Relaxed point defects in SnO2 (P42/mnm)

Each is one defect in a periodic cell, named by the atoms that it adds and removes. Nearby atoms may have rearranged, and its site needn't be the most stable one. Unless it was free, the lattice is the bulk crystal's, which may come from another functional.

Mo in place of one Sn atom (MoO48Sn23, charge +1, atomic moments summing to 1 μB), loosely relaxed in HSE06:
72
Lattice="9.52 0 0 0 9.52 0 0 0 9.6024" pbc="T T T"
Mo 0.004 -0.001 0
O 1.378 1.372 0.001
O 6.218 1.46 0.001
O 3.28 3.273 0.001
O 8.063 3.303 0.001
Sn 0.004 4.758 0
Sn 4.764 4.759 0.001
O 1.464 6.214 0.001
O 6.247 6.243 0.001
O 3.309 8.057 0.001
O 8.15 8.143 0.001
Sn 4.764 9.518 0
O 8.633 0.888 1.526
O 0.894 8.628 1.528
O 3.821 0.91 1.594
Sn 2.384 2.379 1.614
Sn 7.14 2.382 1.596
O 0.916 3.816 1.594
O 5.683 3.839 1.595
O 3.843 5.677 1.595
O 8.611 5.7 1.594
Sn 2.387 7.135 1.596
Sn 7.144 7.139 1.613
O 5.706 8.607 1.594
O 1.453 1.449 3.195
O 6.237 1.444 3.192
O 3.306 3.299 3.203
O 8.079 3.284 3.191
Sn 0.004 4.758 3.2
Sn 4.764 4.758 3.201
O 1.449 6.232 3.192
O 6.222 6.218 3.202
O 3.29 8.072 3.192
O 8.074 8.068 3.195
Sn 0.004 9.518 3.208
Sn 4.764 9.518 3.2
O 3.844 0.924 4.802
O 8.601 0.92 4.802
Sn 2.384 2.378 4.802
Sn 7.144 2.379 4.802
O 0.93 3.84 4.802
O 5.689 3.835 4.802
O 3.839 5.682 4.802
O 8.597 5.676 4.802
Sn 2.384 7.138 4.803
Sn 7.144 7.138 4.802
O 0.927 8.597 4.802
O 5.683 8.592 4.802
O 1.453 1.448 6.41
O 6.237 1.445 6.412
O 3.306 3.299 6.401
O 8.079 3.284 6.412
Sn 0.004 4.758 6.404
Sn 4.764 4.759 6.403
O 1.448 6.232 6.412
O 6.222 6.218 6.402
O 3.291 8.073 6.412
O 8.074 8.067 6.409
Sn 0.004 9.518 6.397
Sn 4.764 9.518 6.405
O 3.821 0.91 8.01
Sn 2.384 2.378 7.99
Sn 7.14 2.382 8.009
O 0.917 3.816 8.01
O 5.683 3.839 8.009
O 3.843 5.677 8.009
O 8.611 5.7 8.01
Sn 2.387 7.135 8.007
Sn 7.144 7.139 7.991
O 5.707 8.606 8.01
O 8.633 0.888 8.077
O 0.895 8.628 8.076

Mo in place of one Sn atom (MoO48Sn23, atomic moments summing to 1.9 μB), relaxed in HSE06:
72
Lattice="9.52 0 0 0 9.52 0 0 0 9.6024" pbc="T T T"
O 3.828 0.915 1.596
O 8.607 0.913 1.575
Sn 2.373 2.372 1.598
Sn 7.147 2.374 1.595
O 0.917 3.827 1.596
O 5.684 3.837 1.596
O 3.838 5.683 1.596
O 8.605 5.692 1.596
Sn 2.375 7.146 1.596
Sn 7.149 7.148 1.598
O 0.917 8.604 1.58
O 5.694 8.605 1.596
Sn 0.002 -0.001 3.191
Sn 4.761 0 3.198
O 1.458 1.458 3.2
O 6.219 1.457 3.197
O 3.302 3.301 3.195
O 8.065 3.301 3.197
Sn 0.001 4.76 3.198
Sn 4.761 4.76 3.198
O 1.458 6.218 3.198
O 6.22 6.219 3.195
O 3.303 8.062 3.198
O 8.063 8.062 3.2
O 3.84 0.924 4.799
O 8.6 0.92 4.799
Sn 2.383 2.382 4.8
Sn 7.143 2.378 4.799
O 0.925 3.84 4.8
O 5.685 3.837 4.799
O 3.837 5.683 4.8
O 8.596 5.68 4.799
Sn 2.379 7.142 4.8
Sn 7.139 7.138 4.8
O 0.922 8.6 4.8
O 5.681 8.596 4.8
Sn 0 0.001 6.408
Sn 4.761 0 6.401
O 1.459 1.457 6.399
O 6.218 1.458 6.401
O 3.302 3.301 6.405
O 8.064 3.302 6.401
Sn 0.001 4.76 6.401
Sn 4.761 4.76 6.401
O 1.457 6.219 6.403
O 6.22 6.219 6.405
O 3.302 8.063 6.403
O 8.064 8.062 6.399
O 3.828 0.915 8.004
O 8.605 0.916 8.019
Sn 2.373 2.372 8.001
Sn 7.147 2.374 8.003
O 0.917 3.828 8.003
O 5.684 3.837 8.003
O 3.838 5.683 8.003
O 8.605 5.693 8.004
Sn 2.375 7.146 8.005
Sn 7.149 7.149 8.002
O 0.915 8.606 8.024
O 5.694 8.605 8.003
Mo 0.001 0 9.601
Sn 4.761 0 9.601
O 1.417 1.416 9.601
O 6.209 1.464 9.601
O 3.292 3.291 9.601
O 8.058 3.311 9.601
Sn 0.001 4.76 9.601
Sn 4.761 4.76 9.601
O 1.464 6.209 9.601
O 6.23 6.229 9.601
O 3.313 8.057 9.601
O 8.105 8.104 9.601

V in place of one Sn atom (O48Sn23V, charge -1), loosely relaxed in r2SCAN:
72
Lattice="9.52 0 0 0 9.52 0 0 0 9.6024" pbc="T T T"
V 0.004 0 0.002
O 1.482 6.194 0.001
O 3.343 8.055 0.001
O 8.635 0.9 1.492
O 0.903 8.628 1.49
O 3.832 0.921 1.597
Sn 2.356 2.354 1.587
Sn 7.178 2.359 1.582
O 0.92 3.829 1.595
O 5.703 3.832 1.592
O 3.834 5.701 1.593
O 8.613 5.702 1.597
Sn 2.362 7.175 1.585
Sn 7.175 7.174 1.586
O 5.705 8.613 1.595
Sn 0.01 0.007 3.164
Sn 4.77 0.009 3.197
O 6.243 1.447 3.189
O 1.468 1.465 3.208
O 3.31 3.311 3.18
O 8.091 3.295 3.189
Sn 0.011 4.768 3.197
Sn 4.768 4.766 3.19
O 1.45 6.24 3.191
O 6.223 6.224 3.182
O 3.296 8.088 3.191
O 8.068 8.066 3.205
O 3.862 0.947 4.799
O 8.605 0.927 4.8
Sn 2.403 2.401 4.8
Sn 7.161 2.376 4.798
O 5.698 3.834 4.798
O 0.948 3.861 4.8
O 3.835 5.698 4.801
O 8.59 5.673 4.799
Sn 7.136 7.134 4.8
Sn 2.377 7.161 4.801
O 0.927 8.605 4.799
O 5.674 8.588 4.799
Sn 0.005 0.01 6.435
Sn 4.769 0.009 6.402
O 6.24 1.45 6.409
O 1.466 1.467 6.391
O 3.312 3.309 6.419
O 8.089 3.296 6.408
Sn 0.009 4.769 6.403
Sn 4.767 4.766 6.409
O 1.447 6.242 6.411
O 6.224 6.222 6.417
O 3.295 8.09 6.411
O 8.067 8.068 6.395
O 3.83 0.919 8.004
Sn 2.356 2.355 8.013
Sn 7.177 2.359 8.014
O 0.922 3.831 8.003
O 5.703 3.832 8.005
O 3.833 5.702 8.007
O 8.614 5.705 8.004
Sn 2.36 7.177 8.017
Sn 7.175 7.174 8.013
O 5.703 8.612 8.003
O 8.63 0.902 8.106
O 0.898 8.636 8.108
Sn 4.769 0.009 9.601
O 1.4 1.397 9.601
O 6.195 1.481 9.598
O 3.291 3.29 9.601
O 8.055 3.343 9.598
Sn 0.009 4.769 9.6
Sn 4.766 4.763 9.6
O 6.241 6.24 9.601
O 8.136 8.134 9.601

V in place of one Sn atom (O48Sn23V, atomic moments summing to 0.9 μB), loosely relaxed in r2SCAN:
72
Lattice="9.52 0 0 0 9.52 0 0 0 9.6024" pbc="T T T"
V 0.002 0.002 0
O 8.629 0.891 1.512
O 0.893 8.628 1.513
O 3.821 0.912 1.597
Sn 2.355 2.354 1.591
Sn 7.162 2.359 1.586
O 0.913 3.821 1.597
O 5.691 3.83 1.595
O 3.831 5.689 1.595
O 8.608 5.698 1.597
Sn 2.36 7.161 1.586
Sn 7.168 7.167 1.59
O 5.7 8.608 1.597
Sn 0.001 0 3.173
Sn 4.761 0 3.199
O 6.234 1.441 3.192
O 1.452 1.452 3.204
O 3.301 3.299 3.186
O 8.081 3.286 3.192
Sn 0.001 4.76 3.199
Sn 4.761 4.76 3.193
O 1.442 6.233 3.192
O 6.221 6.221 3.186
O 3.288 8.079 3.192
O 8.069 8.068 3.204
O 3.847 0.934 4.799
O 8.602 0.919 4.8
Sn 2.39 2.388 4.799
Sn 7.149 2.372 4.8
O 0.935 3.846 4.8
O 5.689 3.832 4.799
O 3.833 5.688 4.799
O 8.587 5.673 4.799
Sn 2.373 7.148 4.8
Sn 7.133 7.131 4.799
O 0.921 8.601 4.8
O 5.675 8.586 4.8
Sn 0.001 0 6.428
Sn 4.761 0 6.401
O 6.233 1.442 6.407
O 1.453 1.452 6.395
O 3.301 3.299 6.413
O 8.08 3.287 6.407
Sn 0.001 4.76 6.401
Sn 4.761 4.76 6.406
O 1.442 6.233 6.407
O 6.222 6.221 6.414
O 3.288 8.079 6.407
O 8.069 8.068 6.395
O 3.821 0.911 8.002
Sn 2.355 2.354 8.009
Sn 7.162 2.359 8.013
O 0.913 3.821 8.002
O 5.691 3.83 8.004
O 3.83 5.69 8.004
O 8.609 5.699 8.002
Sn 2.359 7.162 8.013
Sn 7.168 7.167 8.009
O 5.7 8.608 8.002
O 8.628 0.892 8.087
O 0.893 8.628 8.087
Sn 4.761 0 9.601
O 1.385 1.384 9.601
O 6.195 1.468 9.601
O 3.283 3.282 9.601
O 8.054 3.325 9.601
Sn 0.001 4.76 9.601
Sn 4.761 4.76 9.6
O 1.468 6.195 9.601
O 6.239 6.238 9.601
O 3.326 8.053 9.601
O 8.136 8.135 9.601

V in place of one Sn atom (O96Sn47V, charge +1), relaxed in r2SCAN:
144
Lattice="-9.52 -9.52 0 9.52 -9.52 0 0 -9.52 9.6024" pbc="T T T"
V 0.003 -19.036 0.005
O -1.464 -15.72 0.001
Sn -0.001 -14.271 0
O -3.304 -12.824 0.001
O 1.457 -12.826 0.001
O -6.199 -10.985 0.001
O -1.455 -10.975 0.001
O 3.306 -10.978 0.001
Sn -4.751 -9.521 0
Sn 0 -9.52 0.001
Sn 4.751 -9.519 0
O -8.145 -8.144 0.001
O -3.306 -8.062 0
O 1.455 -8.064 0.001
O 6.199 -8.054 0.001
O -6.237 -6.237 0
O -1.457 -6.214 0
O 3.304 -6.216 0
Sn -4.759 -4.76 0
Sn 0.001 -4.769 0
Sn 4.76 -4.759 -0.001
O -3.284 -3.284 0
O 1.465 -3.321 0.001
O -1.377 -1.378 0
O -0.88 -18.162 1.431
O -8.64 -10.401 1.433
Sn -2.385 -16.655 1.584
Sn 2.368 -16.673 1.593
O -3.835 -15.204 1.603
O 0.917 -15.223 1.591
O -5.685 -13.355 1.603
O -0.923 -13.356 1.605
O 3.836 -13.357 1.597
Sn -7.135 -11.905 1.584
Sn -2.379 -11.899 1.602
Sn 2.378 -11.898 1.602
Sn 7.155 -11.885 1.591
O -3.836 -10.442 1.605
O 0.923 -10.443 1.609
O 5.703 -10.436 1.591
O -5.703 -8.604 1.591
O -0.923 -8.597 1.609
O 3.836 -8.597 1.605
Sn -2.378 -7.142 1.602
Sn 2.379 -7.141 1.602
O -3.837 -5.684 1.597
O 0.923 -5.684 1.605
O -0.916 -3.818 1.591
O -1.437 -20.477 3.177
Sn 0.001 -19.041 3.17
O -3.271 -17.61 3.18
O 1.437 -17.602 3.177
O -1.429 -15.769 3.179
O -6.215 -15.736 3.203
O 3.295 -15.745 3.193
Sn -4.76 -14.28 3.201
Sn 0.005 -14.282 3.199
Sn 4.761 -14.279 3.2
O -8.09 -12.791 3.18
O -3.304 -12.824 3.203
O 1.457 -12.825 3.206
O 6.226 -12.814 3.192
O -1.454 -10.975 3.21
O 3.305 -10.977 3.206
O -6.249 -10.95 3.18
Sn -4.762 -9.515 3.199
Sn 0 -9.52 3.216
Sn 4.762 -9.525 3.199
O -3.306 -8.063 3.206
O 1.455 -8.065 3.21
O -1.457 -6.215 3.205
Sn -0.005 -4.758 3.199
O 0.923 -19.962 4.772
O -5.683 -18.113 4.801
O -0.922 -18.118 4.771
O 3.835 -18.115 4.802
Sn -7.14 -16.66 4.803
Sn -2.377 -16.663 4.795
Sn 2.38 -16.66 4.8
O -8.594 -15.203 4.801
O -3.832 -15.207 4.8
O 0.926 -15.205 4.802
O 5.687 -15.207 4.803
O -5.687 -13.353 4.8
O -0.926 -13.357 4.801
O 3.833 -13.353 4.803
O 8.594 -13.355 4.802
Sn -7.143 -11.897 4.795
Sn -2.38 -11.9 4.804
Sn 2.377 -11.896 4.808
Sn 7.14 -11.9 4.799
O -3.836 -10.445 4.801
O 0.923 -10.441 4.832
O 5.685 -10.446 4.802
O -0.922 -8.598 4.832
Sn -2.377 -7.143 4.808
Sn 0.005 -23.802 6.404
O 1.456 -22.345 6.398
O -1.454 -20.494 6.393
O 3.305 -20.497 6.398
Sn -4.762 -19.035 6.404
Sn 0 -19.04 6.389
Sn 4.762 -19.045 6.404
O -3.305 -17.584 6.397
O 1.454 -17.585 6.394
O 6.247 -17.609 6.422
O 8.09 -15.768 6.422
O -6.224 -15.745 6.41
O -1.456 -15.735 6.397
O 3.304 -15.736 6.4
Sn -4.759 -14.28 6.403
Sn -0.005 -14.278 6.404
Sn 4.76 -14.28 6.403
O -3.295 -12.815 6.411
O 1.431 -12.792 6.423
O 6.216 -12.824 6.4
O -1.438 -10.959 6.425
O 3.273 -10.951 6.422
Sn 0 -9.519 6.438
O 1.439 -8.081 6.425
O 0.916 -24.743 8.012
O -0.922 -22.876 7.998
O 3.836 -22.878 8.007
Sn -2.379 -21.419 8.001
Sn 2.378 -21.418 8.001
O -3.836 -19.962 7.998
O 0.923 -19.963 7.995
O 5.703 -19.956 8.012
O -5.703 -18.124 8.012
O -0.923 -18.117 7.995
O 3.835 -18.118 7.998
Sn -7.153 -16.673 8.009
Sn -2.378 -16.662 8.001
Sn 2.379 -16.661 8.001
Sn 7.137 -16.657 8.019
O -3.837 -15.204 8.006
O 0.923 -15.204 7.998
O 5.686 -15.205 8
O 3.834 -13.354 8
O -0.916 -13.338 8.012
Sn -2.365 -11.885 8.011
Sn 2.382 -11.902 8.019
O 8.64 -18.159 8.167
O 0.882 -10.399 8.168

V in place of one Sn atom (O48Sn23V, charge +1), loosely relaxed in HSE06:
72
Lattice="9.52 0 0 0 9.52 0 0 0 9.6024" pbc="T T T"
V 0.004 0.006 0.005
O 1.373 1.373 -0.001
O 8.05 3.32 -0.001
O 1.472 6.199 -0.001
O 8.649 0.871 1.424
O 0.873 8.648 1.429
O 3.82 0.911 1.594
Sn 2.365 2.365 1.595
Sn 7.135 2.385 1.582
O 0.912 3.821 1.594
O 5.68 3.842 1.597
O 3.841 5.678 1.597
O 8.61 5.697 1.594
Sn 2.385 7.136 1.582
Sn 7.159 7.158 1.594
O 5.7 8.609 1.595
Sn 0.002 -0.001 3.187
Sn 4.761 0 3.195
O 1.436 1.437 3.185
O 6.254 1.433 3.181
O 3.293 3.292 3.195
O 8.089 3.266 3.181
Sn 0.001 4.76 3.197
Sn 4.761 4.76 3.198
O 6.229 6.229 3.194
O 1.434 6.253 3.182
O 3.268 8.086 3.182
O 8.085 8.084 3.186
O 3.843 0.927 4.799
O 8.603 0.918 4.801
Sn 2.38 2.379 4.8
Sn 7.147 2.373 4.8
O 0.928 3.842 4.8
O 5.689 3.834 4.799
O 3.834 5.687 4.799
O 8.593 5.677 4.799
Sn 2.375 7.145 4.801
Sn 7.142 7.141 4.8
O 0.92 8.602 4.801
O 5.679 8.593 4.799
Sn 0.001 0.001 6.421
Sn 4.761 0 6.403
O 1.44 1.438 6.412
O 6.251 1.435 6.417
O 3.294 3.292 6.404
O 8.087 3.268 6.417
Sn 0 4.76 6.404
Sn 4.762 4.761 6.402
O 6.228 6.229 6.405
O 1.434 6.252 6.417
O 3.269 8.086 6.417
O 8.085 8.082 6.412
O 3.82 0.91 8.005
Sn 2.365 2.364 8.003
Sn 7.139 2.382 8.017
O 0.912 3.819 8.005
O 5.681 3.84 8.003
O 3.84 5.679 8.003
O 8.609 5.698 8.005
Sn 2.381 7.138 8.017
Sn 7.16 7.159 8.005
O 5.7 8.611 8.005
O 8.648 0.872 8.166
O 0.874 8.647 8.17
Sn 4.761 0 9.601
O 6.199 1.472 9.601
O 3.277 3.275 9.6
Sn 0.001 4.76 9.6
Sn 4.761 4.761 9.6
O 6.244 6.244 9.601
O 3.323 8.047 9.601
O 8.146 8.144 9.601

V in place of one Sn atom (O48Sn23V, atomic moments summing to 0.9 μB), loosely relaxed in HSE06:
72
Lattice="9.52 0 0 0 9.52 0 0 0 9.6024" pbc="T T T"
V 0.002 0.001 -0.001
O 8.631 0.89 1.515
O 0.891 8.63 1.516
O 3.822 0.91 1.595
Sn 2.358 2.357 1.591
Sn 7.159 2.362 1.588
O 0.912 3.822 1.595
O 5.688 3.833 1.593
O 3.834 5.687 1.593
O 8.61 5.698 1.595
Sn 2.363 7.158 1.588
Sn 7.165 7.164 1.591
O 5.699 8.61 1.595
Sn 0.001 0 3.176
Sn 4.761 0 3.196
O 6.234 1.445 3.192
O 1.454 1.454 3.2
O 3.298 3.297 3.19
O 8.076 3.286 3.193
Sn 0.001 4.76 3.195
Sn 4.761 4.76 3.189
O 1.446 6.233 3.192
O 6.224 6.223 3.19
O 3.288 8.075 3.192
O 8.068 8.067 3.201
O 3.847 0.929 4.799
O 8.602 0.919 4.8
Sn 2.386 2.385 4.8
Sn 7.146 2.375 4.8
O 0.93 3.847 4.799
O 5.684 3.837 4.8
O 3.838 5.683 4.8
O 8.592 5.673 4.799
Sn 2.376 7.145 4.8
Sn 7.136 7.135 4.8
O 0.92 8.601 4.799
O 5.674 8.591 4.8
Sn 0.001 0 6.424
Sn 4.761 0 6.404
O 6.233 1.445 6.407
O 1.454 1.453 6.399
O 3.298 3.297 6.41
O 8.076 3.287 6.407
Sn 0.001 4.76 6.404
Sn 4.761 4.76 6.41
O 1.446 6.233 6.407
O 6.224 6.223 6.41
O 3.288 8.075 6.407
O 8.068 8.066 6.399
O 3.823 0.91 8.004
Sn 2.358 2.357 8.008
Sn 7.159 2.361 8.011
O 0.911 3.822 8.004
O 5.688 3.833 8.007
O 3.834 5.687 8.006
O 8.611 5.698 8.004
Sn 2.362 7.159 8.011
Sn 7.165 7.164 8.009
O 5.699 8.61 8.004
O 8.631 0.89 8.083
O 0.891 8.63 8.083
Sn 4.761 0 9.601
O 1.382 1.381 9.601
O 6.201 1.468 9.601
O 3.279 3.278 9.601
O 8.054 3.319 9.601
Sn 0.001 4.76 9.601
Sn 4.761 4.76 9.601
O 1.468 6.201 9.601
O 6.242 6.242 9.601
O 3.32 8.052 9.601
O 8.139 8.138 9.601

V in place of one Sn atom (O48Sn23V, charge -1), relaxed in HSE06:
72
Lattice="9.52 0 0 0 9.52 0 0 0 9.6024" pbc="T T T"
V 0.004 0.003 -0.001
O 3.84 0.922 1.6
O 8.617 0.923 1.581
Sn 2.36 2.359 1.582
Sn 7.176 2.358 1.593
O 0.923 3.839 1.599
O 5.699 3.837 1.597
O 3.838 5.698 1.597
O 8.613 5.695 1.599
Sn 2.359 7.175 1.593
Sn 7.173 7.173 1.584
O 0.922 8.614 1.581
O 5.696 8.612 1.599
Sn 0.008 0.007 3.168
Sn 4.768 0.007 3.198
O 1.472 1.47 3.209
O 6.222 1.465 3.201
O 3.307 3.307 3.186
O 8.07 3.313 3.202
Sn 0.008 4.767 3.197
Sn 4.768 4.766 3.189
O 1.466 6.221 3.201
O 6.228 6.227 3.187
O 3.313 8.069 3.202
O 8.064 8.064 3.208
O 3.853 0.934 4.8
O 8.609 0.924 4.8
Sn 2.397 2.396 4.8
Sn 7.154 2.38 4.799
O 5.69 3.844 4.8
O 0.935 3.852 4.8
O 3.845 5.689 4.799
O 8.601 5.682 4.799
Sn 7.14 7.139 4.8
Sn 2.381 7.154 4.8
O 0.924 8.608 4.8
O 5.683 8.6 4.8
Sn 0.008 0.008 6.431
Sn 4.768 0.007 6.402
O 1.471 1.471 6.39
O 6.221 1.465 6.398
O 3.307 3.307 6.413
O 8.07 3.313 6.397
Sn 0.008 4.767 6.402
Sn 4.767 4.767 6.41
O 1.466 6.221 6.398
O 6.228 6.227 6.412
O 3.314 8.069 6.398
O 8.065 8.063 6.392
O 3.84 0.922 8
O 8.615 0.922 8.018
Sn 2.36 2.359 8.017
Sn 7.176 2.358 8.006
O 0.922 3.839 8
O 5.699 3.837 8.002
O 3.838 5.698 8.002
O 8.613 5.695 8
Sn 2.359 7.175 8.006
Sn 7.173 7.172 8.016
O 0.923 8.616 8.019
O 5.696 8.612 8
Sn 4.767 0.007 9.601
O 1.434 1.433 9.601
O 6.206 1.475 9.601
O 3.304 3.303 9.601
O 8.058 3.33 9.6
Sn 0.008 4.767 9.601
Sn 4.767 4.766 9.601
O 1.476 6.205 9.601
O 6.232 6.231 9.601
O 3.331 8.057 9.601
O 8.103 8.102 9.601
